V3W3Ge2 (R32)

The starting structure is a guess, made by putting other elements into a structure that a learned potential had relaxed, and scaling its cell.

Method
Structure relaxed by r2SCAN in our DFT code. Relaxed separately: PBEsol (our DFT code) and the machine-learned potential PET-OMat-S.

Computing times, on virtual CPUs of a shared AMD EPYC server
Method | k-points | One run
r2SCAN (our DFT code) | 8×8×8 | 78 s on 1 CPU
r2SCAN (VASP) | 8×8×8 | not given
PBEsol (our DFT code) | 8×8×8 | 49 s on 1 CPU
HSE06 (our DFT code) | 8×8×8 | 88 s on 8 CPUs
PET-OMat-S | n/a | under 1 s on 1 CPU
One run is the wall time to compute the 8-atom cell from scratch, at fixed geometry with those k-points, plus any analysis of its bands, orbitals and charges, which differs between methods.

The density of states is a broadened average over interpolated bands, and can be 20% or more from the value at the Fermi level itself.

Structure
{"space_group": "R32 (No. 155, hexagonal axes)", "abc_angstrom": [6.856, 6.856, 8.369], "angles": [90, 90, 120], "sites": [["V", "9d", 0, 0.2543, 0], ["Ge", "6c", 0, 0, 0.2398], ["W", "9e", 0, 0.7528, 0.5]]}

Stability
At 0 K, PBEsol finds no imaginary vibration at the zone centre.

Properties
Property | r2SCAN | PBEsol | PET-OMat-S
Formation energy (eV/atom) | −0.222 | −0.253 | −0.164
Volume per atom (Å³) | 14.20 | 14.00 | 14.52
Bulk modulus (GPa) | n/a | 246 | 216
Density of states at E_F (states/eV per atom) | 0.38 | 0.40 | n/a
Shear modulus (GPa) | n/a | 135 | 110
Debye temperature from elasticity (K) | n/a | 449 | 408
Highest phonon at Γ (cm⁻¹) | n/a | 338 | 301

It has no band gap in r2SCAN, and the states at the Fermi level are mainly V d and W d. It has none in HSE06 either.